Relaxed crystal structures

Ta5Si8 (I4/mcm), relaxed in r2SCAN:
{"group": "I4/mcm", "cell": {"a": 7.067, "c": 15.52}, "sites": [["Ta", "4c", 0, 0, 0], ["Ta", "16l", 0.1519, 0.6519, 0.111], ["Si", "8h", 0.3606, 0.8606, 0], ["Si", "8f", 0, 0, 0.168], ["Si", "16l", 0.3534, 0.8534, 0.2122]]}

Ta5Si8 (P4/mbm), relaxed in r2SCAN:
{"group": "P4/mbm", "cell": {"a": 6.63, "c": 9.268}, "sites": [["Ta", "2a", 0, 0, 0], ["Ta", "8k", 0.169, 0.669, 0.1896], ["Si", "4g", 0.3717, 0.8717, 0], ["Si", "4e", 0, 0, 0.3218], ["Si", "8k", 0.3679, 0.8679, 0.3771]]}

TaSi4 (C222), relaxed in r2SCAN:
{"group": "C222", "cell": {"a": 4.735, "b": 8.046, "c": 11.702}, "sites": [["Ta", "2a", 0, 0, 0], ["Ta", "4k", 0.25, 0.25, 0.2016], ["Si", "4g", 0, 0.3397, 0], ["Si", "4j", 0, 0.5, 0.3535], ["Si", "8l", 0.0286, 0.1599, 0.6031], ["Si", "8l", 0.2411, 0.092, 0.8132]]}

TaSi3 (C222), relaxed in r2SCAN:
{"group": "C222", "cell": {"a": 4.79, "b": 8.344, "c": 8.682}, "sites": [["Ta", "2a", 0, 0, 0], ["Ta", "4k", 0.25, 0.25, 0.2483], ["Si", "4g", 0, 0.3456, 0], ["Si", "2c", 0.5, 0, 0.5], ["Si", "4h", 0, 0.1487, 0.5], ["Si", "8l", 0.2602, 0.0884, 0.7475]]}

Ta5Si4 (P21/c), relaxed in r2SCAN:
{"group": "P2_1/a", "cell": {"a": 6.548, "b": 6.761, "c": 6.704, "beta": 109.44}, "sites": [["Ta", "2a", 0, 0, 0], ["Ta", "4e", 0.2536, 0.6807, 0.2504], ["Ta", "4e", 0.4468, 0.1678, 0.3174], ["Si", "4e", 0.3674, 0.8704, -0.0208], ["Si", "4e", 0.1484, 0.9692, 0.4261]]}

Ta20Si13 (C2/c), relaxed in r2SCAN:
{"group": "C2/c", "cell": {"a": 48.492, "b": 6.556, "c": 6.533, "beta": 92.4}, "sites": [["Si", "4e", 0, 0.7499, 0.25], ["Ta", "8f", 0.0245, 0.9154, 0.5927], ["Ta", "8f", 0.0245, 0.5848, 0.9227], ["Ta", "8f", 0.0611, 0.7501, 0.269], ["Si", "8f", 0.0611, 0.1203, 0.3986], ["Si", "8f", 0.0611, 0.3796, 0.1392], ["Ta", "8f", 0.0978, 0.9157, 0.6156], ["Ta", "8f", 0.0977, 0.585, 0.9454], ["Si", "8f", 0.1222, 0.7482, 0.2871], ["Ta", "8f", 0.1466, 0.4109, 0.1311], ["Ta", "8f", 0.1465, 0.9182, 0.961], ["Ta", "8f", 0.1832, 0.748, 0.3095], ["Si", "8f", 0.1824, 0.6305, 0.9354], ["Si", "8f", 0.1845, 0.8888, 0.6786], ["Ta", "8f", 0.217, 0.424, 0.1481], ["Ta", "8f", 0.2255, 0.9207, 0.9847], ["Si", "8f", 0.2402, 0.7164, 0.3224]]}

Ta20Si13 (C2/c), relaxed in PBEsol:
{"group": "C2/c", "cell": {"a": 48.324, "b": 6.532, "c": 6.509, "beta": 92.37}, "sites": [["Si", "4e", 0, 0.7499, 0.25], ["Ta", "8f", 0.0244, 0.9149, 0.593], ["Ta", "8f", 0.0244, 0.5853, 0.9222], ["Ta", "8f", 0.061, 0.7501, 0.2687], ["Si", "8f", 0.0611, 0.1196, 0.399], ["Si", "8f", 0.0611, 0.3802, 0.1384], ["Ta", "8f", 0.0979, 0.9152, 0.6157], ["Ta", "8f", 0.0978, 0.5855, 0.9447], ["Si", "8f", 0.1222, 0.7479, 0.2867], ["Ta", "8f", 0.1465, 0.4102, 0.131], ["Ta", "8f", 0.1463, 0.918, 0.9601], ["Ta", "8f", 0.1831, 0.7475, 0.3091], ["Si", "8f", 0.1823, 0.6307, 0.9354], ["Si", "8f", 0.1845, 0.8901, 0.6773], ["Ta", "8f", 0.2169, 0.4235, 0.1477], ["Ta", "8f", 0.2257, 0.9202, 0.9827], ["Si", "8f", 0.2401, 0.7169, 0.3212]]}

Ta8Si5 (C2/c), relaxed in PBEsol:
{"group": "C2/c", "cell": {"a": 58.446, "b": 6.475, "c": 6.45, "beta": 91.5}, "sites": [["Si", "4e", 0, 0.7499, 0.25], ["Ta", "8f", 0.0202, 0.4148, 0.0899], ["Ta", "8f", 0.0202, 0.915, 0.9196], ["Ta", "8f", 0.0508, 0.7501, 0.262], ["Si", "8f", 0.0508, 0.6199, 0.892], ["Si", "8f", 0.0508, 0.8802, 0.6319], ["Ta", "8f", 0.0814, 0.4149, 0.1041], ["Ta", "8f", 0.0814, 0.9151, 0.934], ["Si", "8f", 0.1017, 0.7496, 0.2741], ["Ta", "8f", 0.1219, 0.9152, 0.6141], ["Ta", "8f", 0.1219, 0.5858, 0.9433], ["Ta", "8f", 0.1521, 0.7494, 0.2857], ["Si", "8f", 0.1526, 0.1179, 0.4163], ["Si", "8f", 0.1523, 0.3784, 0.156], ["Ta", "8f", 0.1835, 0.9149, 0.6297], ["Ta", "8f", 0.1826, 0.5865, 0.9598], ["Si", "8f", 0.2018, 0.7567, 0.2984], ["Ta", "8f", 0.2208, 0.4115, 0.1489], ["Ta", "8f", 0.2281, 0.9289, 0.9802], ["Si", "8f", 0.2437, 0.7048, 0.3155]]}

Ta5Si11 (C222), relaxed in r2SCAN:
{"group": "C222", "cell": {"a": 4.778, "b": 8.286, "c": 34.956}, "sites": [["Ta", "2a", 0, 0, 0], ["Si", "4g", 0, 0.3417, 0], ["Ta", "4k", 0.25, 0.25, 0.0625], ["Si", "8l", 0.2624, 0.9209, 0.0625], ["Ta", "4k", 0.25, 0.25, 0.875], ["Si", "8l", 0.2625, 0.0792, 0.1251], ["Ta", "4i", 0, 0, 0.1876], ["Si", "8l", 0, 0.3418, 0.1876], ["Ta", "4k", 0.25, 0.25, 0.2501], ["Si", "8l", 0.2625, 0.9207, 0.2501], ["Ta", "4k", 0.25, 0.25, 0.6873], ["Si", "8l", 0.2621, 0.0795, 0.3127], ["Ta", "4i", 0, 0, 0.3755], ["Si", "8l", 0.0028, 0.3436, 0.375], ["Ta", "4k", 0.25, 0.25, 0.4371], ["Si", "8l", 0.26, 0.9112, 0.4382], ["Si", "2c", 0.5, 0, 0.5], ["Si", "4h", 0, 0.1485, 0.5]]}
